Relaxed surfaces of Cd2Ti10B16Pb (P3m1)

Miller indices refer to the conventional cell with roughly a = 3.0 Å, c = 37.9 Å. A slab's termination, or an adsorbate's site, needn't be the most stable one. Unless it was free, the lattice is the bulk crystal's, which may come from another functional.

A (0001) slab (16 B, 2 Cd, 1 Pb and 10 Ti atoms), relaxed in r2SCAN with the first 21 atoms held:
29
Lattice="3.0475 0 0 -1.5237 2.6392 0 0 0 49.8884" pbc="T T F"
Ti 0 0 12.942
B 1.524 0.88 14.555
B 0 1.759 14.555
Ti 0 0 16.164
B 1.524 0.88 17.771
B 0 1.759 17.769
Ti 0 0 19.38
B 1.524 0.88 21.003
B 0 1.759 20.991
Ti 0 0 22.523
Cd 0 1.759 24.983
Ti 0 0 27.445
B 1.524 0.88 28.964
B 0 1.759 28.976
Ti 0 0 30.586
B 1.524 0.88 32.196
B 0 1.759 32.198
Ti 0 0 33.803
B 1.524 0.88 35.412
B 0 1.759 35.411
Ti 0 0 37.023
Pb 0 1.759 7.199
Ti 0 0 9.804
B 1.524 0.88 11.322
B 0 1.759 11.331
B 1.524 0.88 38.646
B 0 1.759 38.638
Ti 0 0 40.168
Cd 0 1.759 42.612

A (01-16) slab (80 B, 10 Cd, 5 Pb and 50 Ti atoms), relaxed in r2SCAN with the first 76 atoms held:
145
Lattice="3.0475 0 0 0 41.2926 0 0 0 29.6437" pbc="T T F"
B 0 28.286 11.802
B 1.524 35.253 11.767
Cd 1.524 39.603 11.866
Ti 0 23.223 11.999
Ti 1.524 30.109 11.998
Ti 0 36.994 11.997
B 1.524 24.974 12.225
B 0 31.928 12.195
B 1.524 6.321 12.35
B 0 13.286 12.315
Cd 0 17.56 12.446
Ti 1.524 1.259 12.547
Ti 0 8.143 12.546
Ti 1.524 15.029 12.544
B 1.524 9.965 12.742
B 0 3.01 12.772
B 0 25.303 13.041
B 1.524 32.268 13.006
Ti 1.524 27.134 13.233
Ti 0 34.091 13.202
B 0 28.96 13.427
B 1.524 35.916 13.397
B 1.524 3.336 13.589
B 0 10.304 13.554
Ti 1.524 12.129 13.748
Ti 0 5.172 13.779
Pb 1.524 21.294 13.753
B 0 13.953 13.943
B 1.524 6.998 13.974
B 1.524 29.298 14.24
B 0 36.265 14.204
Cd 0 40.615 14.303
Ti 1.524 24.235 14.437
Ti 0 31.121 14.435
Ti 1.524 38.006 14.434
B 1.524 32.94 14.632
B 0 25.986 14.662
B 0 7.334 14.787
B 1.524 14.298 14.753
Cd 1.524 18.572 14.883
Ti 0 2.271 14.984
Ti 1.524 9.155 14.983
Ti 0 16.041 14.981
B 1.524 4.022 15.209
B 0 10.977 15.179
B 0 33.28 15.444
B 1.524 26.315 15.478
Ti 1.524 35.104 15.639
Ti 0 28.146 15.671
B 0 36.928 15.834
B 1.524 29.973 15.865
B 0 4.348 16.026
B 1.524 11.316 15.991
Ti 1.524 6.184 16.217
Ti 0 13.141 16.186
Pb 0 22.306 16.19
B 0 8.01 16.411
B 1.524 14.965 16.381
B 1.524 37.277 16.642
Cd 1.524 0.335 16.74
B 0 30.31 16.677
Ti 0 25.247 16.874
Ti 1.524 32.133 16.873
Ti 0 39.018 16.871
B 1.524 26.998 17.1
B 0 33.953 17.07
B 1.524 8.346 17.224
B 0 15.311 17.19
Cd 0 19.584 17.321
Ti 1.524 3.283 17.421
Ti 0 10.168 17.42
Ti 1.524 17.053 17.419
B 0 5.034 17.647
B 1.524 11.989 17.616
B 0 27.327 17.916
B 1.524 34.292 17.881
B 1.524 23.194 7.605
B 0 23.354 8.08
B 0 1.146 8.213
Ti 1.524 25.277 8.419
B 1.524 1.357 8.662
B 0 26.938 8.651
Ti 0 3.284 8.976
B 1.524 4.953 9.191
B 1.524 27.363 9.287
Ti 1.524 22.256 9.582
Ti 0 29.164 9.619
B 0 5.386 9.828
B 0 24.012 9.772
B 1.524 30.838 9.834
Ti 0 0.28 10.22
Ti 1.524 7.195 10.163
B 1.524 2.049 10.328
B 0 8.869 10.381
B 0 31.303 10.48
B 1.524 24.333 10.597
Pb 0 20.04 10.802
Ti 0 26.143 10.842
Ti 1.524 33.12 10.835
B 1.524 9.335 11.028
B 1.524 27.979 10.981
B 0 34.833 11.06
B 0 2.374 11.155
Ti 1.524 4.182 11.386
Ti 0 11.156 11.383
B 0 6.013 11.523
B 1.524 12.87 11.608
Ti 1.524 29.169 18.044
Ti 0 36.104 18.029
B 1.524 37.909 18.274
B 0 12.314 18.443
B 0 30.954 18.381
B 1.524 5.369 18.475
Ti 0 7.202 18.588
Ti 1.524 14.15 18.585
B 0 15.96 18.829
B 1.524 8.987 18.933
Pb 1.524 23.447 18.993
B 1.524 31.407 19.033
Cd 0 1.279 19.135
B 0 38.246 19.087
Ti 0 33.106 19.245
Ti 1.524 26.316 19.287
Ti 1.524 39.991 19.291
B 0 9.44 19.583
B 1.524 16.302 19.648
B 1.524 34.917 19.594
Ti 0 4.192 19.736
Ti 1.524 11.14 19.798
Ti 0 18.059 19.849
Cd 1.524 20.592 19.767
B 0 12.959 20.151
B 0 35.378 20.231
Ti 1.524 37.046 20.452
B 1.524 13.417 20.784
B 0 38.871 20.753
Ti 0 15.104 20.997
B 1.524 16.934 21.353
B 1.524 39.356 21.42
Cd 1.524 2.257 21.576
Pb 0 24.907 21.59
Ti 0 40.874 21.736
B 0 17.429 21.999
Ti 1.524 18.999 22.221
Cd 0 21.789 22.337

A (10-16) slab (80 B, 10 Cd, 5 Pb and 50 Ti atoms), relaxed in r2SCAN with the first 76 atoms held:
145
Lattice="3.0475 0 0 0 41.2926 0 0 0 29.6436" pbc="T T F"
B 0 6.93 11.802
B 1.524 41.255 11.767
Cd 1.524 36.904 11.865
Ti 1.524 5.107 11.998
Ti 0 11.993 11.999
Ti 0 39.515 11.997
B 0 3.287 12.195
B 1.524 10.242 12.225
B 0 21.929 12.315
B 1.524 28.894 12.349
Pb 0 17.583 12.415
Ti 1.524 20.187 12.544
Ti 0 27.072 12.545
Ti 1.524 33.958 12.547
B 1.524 25.249 12.741
B 0 32.205 12.772
B 1.524 2.948 13.006
B 0 9.913 13.041
Ti 0 1.124 13.202
Ti 1.524 8.081 13.233
B 0 6.254 13.427
B 1.524 40.592 13.396
B 0 24.912 13.553
B 1.524 31.879 13.589
Cd 1.524 13.849 13.723
Ti 1.524 23.085 13.748
Ti 0 30.043 13.779
B 0 21.263 13.943
B 1.524 28.217 13.973
B 1.524 5.918 14.24
B 0 40.243 14.204
Cd 0 35.892 14.303
Ti 0 4.095 14.435
Ti 1.524 10.981 14.437
Ti 1.524 38.503 14.434
B 1.524 2.275 14.632
B 0 9.23 14.662
B 1.524 20.917 14.752
B 0 27.882 14.787
Pb 1.524 16.571 14.853
Ti 0 19.174 14.981
Ti 1.524 26.06 14.983
Ti 0 32.945 14.984
B 0 24.237 15.178
B 1.524 31.193 15.209
B 0 1.936 15.444
B 1.524 8.901 15.478
Ti 1.524 0.112 15.639
Ti 0 7.069 15.67
B 0 39.579 15.834
B 1.524 5.242 15.864
B 1.524 23.9 15.991
B 0 30.867 16.026
Cd 0 12.837 16.16
Ti 0 22.073 16.185
Ti 1.524 29.031 16.216
B 1.524 20.251 16.381
B 0 27.205 16.411
B 1.524 39.231 16.642
B 0 4.906 16.677
Cd 1.524 34.88 16.74
Ti 1.524 3.083 16.873
Ti 0 9.969 16.874
Ti 0 37.491 16.872
B 0 1.263 17.069
B 1.524 8.218 17.1
B 0 19.905 17.19
B 1.524 26.87 17.224
Pb 0 15.559 17.29
Ti 1.524 18.162 17.419
Ti 0 25.048 17.42
Ti 1.524 31.933 17.422
B 1.524 23.225 17.616
B 0 30.181 17.647
B 1.524 0.924 17.881
B 0 7.889 17.915
B 1.524 12.067 7.632
B 0 11.871 8.096
B 0 34.07 8.213
Ti 1.524 9.956 8.426
B 0 8.287 8.648
B 1.524 33.859 8.661
Ti 0 31.932 8.976
B 1.524 30.264 9.19
B 1.524 7.86 9.284
Ti 0 6.052 9.617
Ti 1.524 12.953 9.616
B 1.524 4.38 9.833
B 0 11.197 9.777
B 0 29.83 9.827
Ti 1.524 28.021 10.163
Ti 0 34.936 10.219
B 1.524 33.167 10.328
B 0 26.346 10.379
B 0 3.914 10.479
B 1.524 10.876 10.603
Ti 1.524 2.096 10.835
Ti 0 9.069 10.841
B 1.524 7.237 10.978
B 1.524 25.882 11.026
B 0 0.382 11.06
Cd 0 14.957 11.127
B 0 32.842 11.155
Ti 0 24.06 11.384
Ti 1.524 31.034 11.386
B 0 29.202 11.523
B 1.524 22.357 11.608
Ti 1.524 6.051 18.044
Ti 0 40.405 18.029
B 1.524 38.6 18.274
B 0 4.266 18.383
B 0 22.902 18.443
B 1.524 29.847 18.475
Cd 1.524 11.894 18.613
Ti 1.524 21.065 18.582
Ti 0 28.013 18.588
B 0 19.246 18.83
B 1.524 26.228 18.932
B 1.524 3.813 19.033
Cd 0 33.937 19.134
B 0 38.263 19.087
Ti 0 2.112 19.244
Ti 1.524 9.109 19.188
Ti 1.524 36.518 19.291
B 1.524 0.3 19.594
B 1.524 18.9 19.649
B 0 25.775 19.583
Ti 0 31.023 19.736
Ti 1.524 24.076 19.798
Ti 0 17.137 19.867
Pb 1.524 14.435 20.117
B 0 22.257 20.145
B 0 41.132 20.231
Ti 1.524 39.463 20.452
B 1.524 21.797 20.779
B 0 37.639 20.753
Ti 0 20.116 20.998
Cd 0 10.906 21.273
B 1.524 18.299 21.34
B 1.524 37.154 21.42
Cd 1.524 32.959 21.576
Ti 0 35.635 21.735
B 0 17.831 22.002
Ti 1.524 16.318 22.418
Pb 0 13.636 22.986

A (01-15) slab (80 B, 10 Cd, 5 Pb and 50 Ti atoms), relaxed in r2SCAN with the first 81 atoms held:
145
Lattice="3.0475 0 0 -1.5237 40.3542 0 0 0 30.1896" pbc="T T F"
Ti 0 8.333 11.642
B 0 13.48 11.722
B 0 35.141 11.675
B 1.524 10.139 11.948
Ti 0 23.418 12.007
Ti 1.524 15.206 12.056
Cd 0 17.738 12.111
B 0 28.483 12.116
B 1.524 25.152 12.338
B 1.524 3.472 12.393
Ti 1.524 30.291 12.422
B 1.524 35.44 12.502
Ti 0 5.293 12.694
B 0 32.095 12.728
B 0 10.428 12.778
Ti 0 37.164 12.836
Cd 1.524 39.776 12.863
B 1.524 7.103 12.998
Ti 1.524 12.239 13.083
B 0 25.431 13.173
B 0 14.047 13.388
Ti 1.524 27.247 13.475
Pb 1.524 21.387 13.641
B 1.524 32.386 13.559
Ti 0 2.324 13.721
B 0 7.389 13.83
B 0 29.059 13.779
Ti 0 34.194 13.864
B 1.524 4.058 14.052
Ti 1.524 9.196 14.136
B 1.524 14.343 14.217
B 1.524 36.004 14.169
B 0 11.002 14.442
Ti 1.524 24.281 14.502
Ti 0 16.069 14.55
Cd 1.524 18.601 14.605
B 1.524 29.346 14.611
B 0 26.015 14.832
B 0 4.335 14.887
Ti 0 31.154 14.916
B 0 36.303 14.996
Ti 1.524 6.156 15.188
B 1.524 32.958 15.222
B 1.524 11.291 15.273
Ti 1.524 38.027 15.33
Cd 1.524 0.285 15.357
B 0 7.966 15.492
Ti 0 13.102 15.577
B 1.524 26.294 15.667
B 1.524 14.91 15.882
Ti 0 28.11 15.969
Pb 0 22.25 16.135
B 0 33.249 16.053
Ti 1.524 3.187 16.215
B 1.524 8.252 16.324
B 1.524 29.922 16.273
Ti 1.524 35.057 16.358
B 0 4.921 16.546
Ti 0 10.059 16.63
B 0 15.206 16.711
B 0 36.867 16.663
B 1.524 11.866 16.936
Ti 1.524 16.932 17.044
Ti 0 25.144 16.996
Cd 0 19.464 17.099
B 0 30.209 17.105
B 1.524 26.878 17.326
B 1.524 5.198 17.381
Ti 1.524 32.017 17.41
B 1.524 37.166 17.49
Ti 0 7.019 17.682
B 0 33.821 17.717
B 0 12.154 17.767
Ti 0 38.89 17.825
Cd 0 1.148 17.851
B 1.524 8.829 17.986
Ti 1.524 13.965 18.071
B 0 27.157 18.161
B 0 15.773 18.376
Ti 1.524 28.973 18.463
B 1.524 34.112 18.547
B 1.524 23.656 7.618
B 0 23.787 8.102
B 1.524 5.548 8.268
Ti 1.524 25.686 8.557
B 0 5.766 8.731
B 0 27.33 8.89
Ti 1.524 7.628 9.209
B 1.524 2.388 9.387
B 0 9.259 9.535
Ti 1.524 22.599 9.534
B 1.524 27.715 9.55
B 0 24.34 9.831
B 0 2.52 9.885
Ti 0 29.494 9.991
Ti 1.524 4.451 10.23
B 1.524 9.655 10.209
B 1.524 31.15 10.307
B 0 6.285 10.468
Pb 0 20.313 10.617
Ti 0 11.426 10.666
B 1.524 24.61 10.674
B 1.524 13.115 10.992
Ti 0 26.403 11.028
B 0 31.578 10.981
B 1.524 6.553 11.32
B 1.524 28.227 11.278
Ti 1.524 1.428 11.365
Ti 1.524 33.382 11.429
B 0 3.177 11.558
Ti 0 4.065 18.746
B 0 9.118 18.827
Ti 0 35.911 18.804
B 0 30.748 18.852
B 1.524 5.797 19.036
Pb 1.524 23.222 19
Ti 1.524 10.944 19.06
B 1.524 16.058 19.224
B 1.524 37.698 19.158
B 0 12.686 19.522
Ti 0 17.797 19.535
Ti 1.524 26.064 19.472
B 1.524 31.165 19.53
Cd 1.524 20.33 19.603
Ti 0 32.847 19.838
B 0 6.093 19.89
Ti 1.524 7.834 20.024
B 0 37.987 19.989
B 1.524 13.083 20.195
Cd 1.524 1.948 20.304
B 1.524 34.634 20.294
Ti 1.524 39.716 20.295
Ti 0 14.783 20.501
B 1.524 16.58 20.969
B 0 35.056 20.958
Ti 1.524 4.831 21.086
Ti 1.524 36.708 21.279
B 0 17.038 21.643
Pb 0 24.52 21.685
B 0 38.511 21.69
Ti 1.524 18.592 21.957
Cd 0 21.364 22.249
B 1.524 38.956 22.384
Ti 1.524 0.1 22.786
Cd 0 2.791 22.799

A (01-14) slab (80 B, 10 Cd, 5 Pb and 50 Ti atoms), relaxed in r2SCAN with the first 72 atoms held:
145
Lattice="3.0475 0 0 0 39.5698 0 0 0 29.8905" pbc="T T F"
Cd 0 17.855 11.743
B 0 10.518 11.948
B 1.524 7.185 11.958
Ti 0 23.53 11.998
Ti 1.524 33.463 11.986
Ti 0 2.37 12.378
Ti 1.524 12.305 12.366
B 1.524 25.24 12.437
B 0 28.578 12.426
B 0 35.25 12.404
B 1.524 4.08 12.818
B 0 7.418 12.806
B 0 14.091 12.785
Ti 1.524 30.363 12.844
Ti 1.524 9.202 13.225
B 1.524 35.497 13.249
B 0 25.466 13.287
B 0 32.145 13.264
Pb 1.524 21.4 13.5
B 0 10.986 13.644
B 1.524 14.334 13.63
B 0 4.303 13.669
Ti 1.524 27.259 13.704
Ti 0 37.196 13.691
Cd 1.524 0.232 13.883
Ti 1.524 6.102 14.084
Ti 0 16.036 14.072
B 0 29.048 14.121
B 1.524 32.382 14.111
Cd 1.524 18.559 14.286
B 0 7.889 14.502
B 1.524 11.222 14.492
Ti 1.524 24.234 14.541
Ti 0 34.167 14.53
Ti 1.524 3.074 14.922
Ti 0 13.009 14.91
B 1.524 35.954 14.948
B 0 25.944 14.981
B 1.524 29.282 14.969
B 1.524 8.122 15.35
B 1.524 14.795 15.328
B 0 4.784 15.361
Ti 0 31.067 15.388
Ti 0 9.906 15.769
B 1.524 26.17 15.831
B 1.524 32.849 15.808
B 0 36.201 15.792
Pb 0 22.104 16.044
B 1.524 5.007 16.212
B 1.524 11.69 16.188
B 0 15.038 16.174
Ti 0 27.963 16.247
Ti 1.524 37.9 16.235
Cd 0 0.936 16.426
Ti 0 6.806 16.627
Ti 1.524 16.74 16.616
B 1.524 29.752 16.665
B 0 33.086 16.655
Cd 0 19.263 16.83
B 1.524 8.593 17.045
B 0 11.926 17.036
Ti 0 24.938 17.085
Ti 1.524 34.872 17.073
Ti 0 3.778 17.465
Ti 1.524 13.714 17.453
B 1.524 26.648 17.524
B 0 29.986 17.513
B 0 36.659 17.491
B 1.524 5.488 17.905
B 0 8.826 17.894
B 0 15.499 17.872
Ti 1.524 31.771 17.932
B 1.524 24.036 7.636
B 1.524 2.81 8.051
B 0 24.137 8.126
B 0 2.96 8.527
Ti 1.524 26.003 8.697
Ti 1.524 4.826 9.082
B 0 27.621 9.133
B 0 6.451 9.507
Ti 1.524 22.862 9.483
B 1.524 27.969 9.814
Ti 1.524 1.698 9.93
B 0 24.582 9.885
B 1.524 6.802 10.192
B 1.524 34.72 10.155
B 0 3.43 10.271
Pb 0 20.516 10.422
Ti 0 29.708 10.367
B 1.524 13.505 10.525
B 0 34.851 10.649
B 1.524 24.801 10.743
Ti 0 8.553 10.758
B 1.524 31.348 10.781
B 0 13.664 11.027
B 1.524 3.648 11.133
B 1.524 10.19 11.178
Ti 0 26.568 11.208
Ti 1.524 36.613 11.261
Cd 0 39.128 11.291
B 0 31.68 11.515
Ti 0 5.408 11.586
Ti 1.524 15.39 11.608
B 1.524 28.373 11.575
Ti 1.524 10.603 18.27
B 1.524 36.893 18.318
B 0 26.886 18.379
B 0 33.524 18.354
B 0 12.366 18.729
B 1.524 15.744 18.705
Ti 1.524 28.682 18.725
B 0 5.719 18.765
Ti 0 38.582 18.847
Cd 1.524 1.599 18.892
Pb 1.524 22.901 18.961
Ti 1.524 7.52 19.1
Ti 0 17.435 19.243
B 1.524 33.744 19.207
B 0 30.401 19.283
Cd 1.524 19.991 19.392
B 1.524 12.584 19.579
Ti 1.524 25.702 19.614
Ti 0 35.552 19.573
B 0 9.242 19.658
Ti 1.524 4.403 19.875
Ti 0 14.402 19.955
B 1.524 30.762 19.987
B 1.524 37.285 20.042
B 1.524 9.608 20.353
B 1.524 16.146 20.437
Ti 0 32.416 20.409
Ti 0 11.258 20.776
B 0 37.523 20.914
B 1.524 34.153 20.97
Ti 1.524 39.218 21.213
B 1.524 13.002 21.34
B 0 16.382 21.309
Cd 0 2.264 21.446
Ti 1.524 18.128 21.571
Pb 0 24.007 21.727
B 0 34.516 21.663
B 0 13.364 22.037
Ti 1.524 36.124 22.009
Cd 0 20.783 22.136
Ti 1.524 14.969 22.395

A (01-13) slab (64 B, 8 Cd, 4 Pb and 40 Ti atoms), relaxed in r2SCAN with the first 52 atoms held:
116
Lattice="3.0475 0 0 -1.5237 38.9489 0 0 0 27.43" pbc="T T F"
B 0 34.871 11.414
B 1.524 4.085 11.516
Ti 1.524 12.323 11.603
B 0 7.417 11.723
B 1.524 28.378 11.864
Ti 0 23.547 11.968
Ti 1.524 36.537 11.967
B 0 14.077 12.137
B 0 31.706 12.071
Cd 1.524 0.176 12.328
Ti 1.524 9.17 12.258
B 0 4.252 12.38
B 1.524 25.225 12.518
Ti 1.524 33.46 12.605
B 0 28.557 12.725
B 0 10.923 12.792
Ti 1.524 6.02 12.911
B 1.524 14.265 12.997
B 0 35.216 13.139
Pb 1.524 21.324 13.328
Ti 1.524 30.311 13.259
B 0 7.777 13.445
B 0 25.395 13.381
Ti 0 15.934 13.549
Ti 1.524 2.944 13.55
B 1.524 11.103 13.653
B 0 32.061 13.794
Cd 1.524 18.438 13.927
Ti 1.524 27.157 13.914
B 1.524 35.407 13.998
B 0 4.622 14.1
Ti 0 12.859 14.187
B 1.524 7.954 14.307
B 0 28.915 14.448
Ti 1.524 24.084 14.552
Ti 0 37.074 14.551
B 1.524 14.614 14.721
B 1.524 32.243 14.655
Ti 0 9.706 14.842
Cd 0 0.713 14.912
B 1.524 4.789 14.964
B 0 25.762 15.102
Ti 0 33.997 15.189
B 1.524 29.094 15.309
B 1.524 11.459 15.376
Ti 0 6.557 15.496
B 0 14.801 15.581
B 1.524 35.753 15.723
Ti 0 30.847 15.843
Pb 0 21.86 15.912
B 1.524 8.313 16.029
B 1.524 25.931 15.966
B 1.524 24.35 7.622
B 0 9.951 7.928
B 0 24.402 8.144
Ti 1.524 29.377 8.256
B 1.524 10.049 8.421
B 0 30.938 8.71
Ti 1.524 26.169 8.83
Ti 0 11.866 9.098
B 0 3.609 9.25
B 0 27.912 9.276
Ti 1.524 23.066 9.375
B 1.524 31.26 9.428
B 1.524 13.495 9.627
B 1.524 3.719 9.752
Ti 0 8.674 9.762
B 0 24.715 9.93
B 1.524 28.072 10.139
Ti 0 32.96 10.107
B 1.524 10.413 10.201
Pb 0 20.675 10.189
B 0 13.794 10.325
Ti 0 5.5 10.415
B 1.524 34.601 10.643
Ti 0 29.791 10.73
B 1.524 24.888 10.789
B 1.524 7.244 10.86
Ti 0 2.386 11.049
Ti 1.524 15.371 11.002
B 0 10.584 11.073
Cd 0 17.907 11.148
B 1.524 31.558 11.209
Ti 0 26.641 11.347
Ti 1.524 16.488 16.112
Ti 0 3.479 16.158
B 0 11.649 16.233
Ti 0 27.647 16.409
B 1.524 32.588 16.442
Cd 0 18.967 16.535
B 0 35.913 16.593
B 1.524 5.16 16.692
Ti 1.524 13.416 16.691
B 0 8.493 16.889
Ti 0 24.588 17.059
B 1.524 29.406 17.1
Ti 1.524 37.597 17.113
B 0 32.858 17.195
Ti 1.524 10.228 17.342
Cd 1.524 1.198 17.436
B 0 15.094 17.371
B 0 5.317 17.563
B 0 29.535 17.611
Ti 1.524 34.481 17.702
Ti 1.524 7.078 17.995
B 1.524 15.431 18.098
B 0 36.221 18.345
Ti 1.524 3.947 18.599
B 0 8.858 18.662
Ti 0 16.923 18.661
Pb 1.524 22.668 18.867
B 1.524 36.568 19.086
B 1.524 8.966 19.166
Cd 1.524 19.57 19.239
Ti 0 37.989 19.697
Cd 0 1.691 20.026

A (10-15) slab (80 B, 10 Cd, 5 Pb and 50 Ti atoms), relaxed in r2SCAN with the first 82 atoms held:
145
Lattice="3.0475 0 0 1.5237 40.3542 0 0 0 30.1893" pbc="T T F"
Ti 3.047 27.702 11.642
B 3.047 0.894 11.674
B 3.047 22.554 11.722
B 1.524 25.894 11.947
Ti 3.047 12.617 12.007
B 3.047 7.552 12.116
Pb 3.047 18.222 12.085
Ti 1.524 20.829 12.056
B 1.524 10.883 12.338
Ti 1.524 5.744 12.422
B 1.524 32.563 12.393
B 1.524 0.595 12.502
B 3.047 3.939 12.728
Ti 3.047 30.742 12.694
B 3.047 25.606 12.778
Ti 1.524 39.226 12.837
Cd 3.047 36.612 12.863
B 1.524 28.931 12.998
Ti 1.524 23.795 13.082
B 3.047 10.604 13.172
B 3.047 21.988 13.388
Ti 1.524 8.787 13.475
B 1.524 3.649 13.559
Cd 1.524 14.574 13.615
Ti 3.047 33.712 13.721
B 3.047 6.975 13.779
B 3.047 28.646 13.83
Ti 3.047 1.841 13.864
Ti 1.524 26.839 14.136
B 1.524 31.976 14.052
B 1.524 0.031 14.168
B 1.524 21.691 14.216
B 3.047 25.031 14.441
Ti 1.524 11.754 14.501
B 1.524 6.689 14.61
Pb 1.524 17.359 14.579
Ti 3.047 19.966 14.55
B 3.047 10.02 14.832
Ti 3.047 4.881 14.916
B 3.047 31.7 14.887
B 1.524 40.086 14.996
B 1.524 3.076 15.222
Ti 1.524 29.879 15.188
B 1.524 24.743 15.272
Ti 3.047 38.363 15.331
Cd 1.524 35.749 15.357
B 3.047 28.068 15.492
Ti 3.047 22.932 15.577
B 1.524 9.74 15.667
B 1.524 21.125 15.882
Ti 3.047 7.924 15.969
B 3.047 2.786 16.053
Cd 3.047 13.711 16.109
Ti 1.524 32.849 16.215
B 1.524 6.112 16.273
B 1.524 27.783 16.324
Ti 1.524 0.977 16.358
B 3.047 31.113 16.546
Ti 3.047 25.976 16.63
B 3.047 20.828 16.71
B 1.524 39.522 16.663
B 1.524 24.168 16.935
Ti 3.047 10.891 16.996
Ti 1.524 19.103 17.044
B 3.047 5.825 17.105
Pb 3.047 16.496 17.073
B 1.524 9.157 17.326
Ti 1.524 4.018 17.41
B 1.524 30.837 17.381
B 3.047 39.223 17.49
B 3.047 2.213 17.716
Ti 3.047 29.016 17.682
B 3.047 23.88 17.767
Ti 1.524 37.5 17.825
Cd 3.047 34.886 17.851
B 1.524 27.205 17.986
Ti 1.524 22.069 18.071
B 3.047 8.877 18.161
B 3.047 20.262 18.376
B 1.524 1.923 18.547
Ti 1.524 7.061 18.463
Cd 1.524 12.848 18.604
B 1.524 12.426 7.642
B 3.047 12.258 8.118
B 1.524 30.487 8.268
Ti 1.524 10.367 8.563
B 3.047 30.269 8.73
B 3.047 8.714 8.886
Ti 1.524 28.407 9.208
B 1.524 33.647 9.387
B 1.524 8.327 9.546
B 3.047 26.776 9.533
Ti 1.524 13.431 9.569
B 3.047 11.687 9.837
B 3.047 33.514 9.885
Ti 3.047 6.541 9.989
B 1.524 26.38 10.207
Ti 1.524 31.584 10.23
B 1.524 4.886 10.307
B 3.047 29.749 10.468
B 1.524 11.417 10.681
Ti 3.047 24.61 10.668
B 3.047 4.458 10.98
Ti 3.047 9.628 11.028
Cd 3.047 15.52 10.958
B 1.524 22.933 10.992
B 1.524 7.808 11.275
B 1.524 29.482 11.32
Ti 1.524 2.652 11.43
Ti 1.524 34.607 11.365
B 3.047 32.858 11.559
Ti 3.047 31.97 18.745
Ti 3.047 0.124 18.804
B 3.047 26.917 18.827
B 3.047 5.289 18.853
B 1.524 30.237 19.036
Ti 1.524 25.091 19.061
B 1.524 19.964 19.225
B 3.047 38.691 19.158
Ti 1.524 10.141 19.373
B 1.524 4.873 19.53
Ti 3.047 18.216 19.546
B 3.047 23.349 19.519
Ti 3.047 3.188 19.838
Pb 1.524 15.511 19.942
B 3.047 29.943 19.889
Ti 1.524 28.201 20.024
B 1.524 38.402 19.99
B 1.524 22.947 20.191
B 1.524 1.401 20.294
Cd 1.524 34.086 20.303
Ti 3.047 36.673 20.296
Ti 3.047 21.254 20.502
B 3.047 0.98 20.958
B 1.524 19.464 20.951
Ti 1.524 31.204 21.085
Cd 3.047 12.065 21.335
Ti 3.047 39.681 21.279
B 3.047 19.031 21.637
B 1.524 37.878 21.69
Ti 1.524 17.538 22.128
B 3.047 37.433 22.384
Cd 3.047 33.243 22.798
Ti 1.524 35.933 22.786
Pb 3.047 14.897 22.86
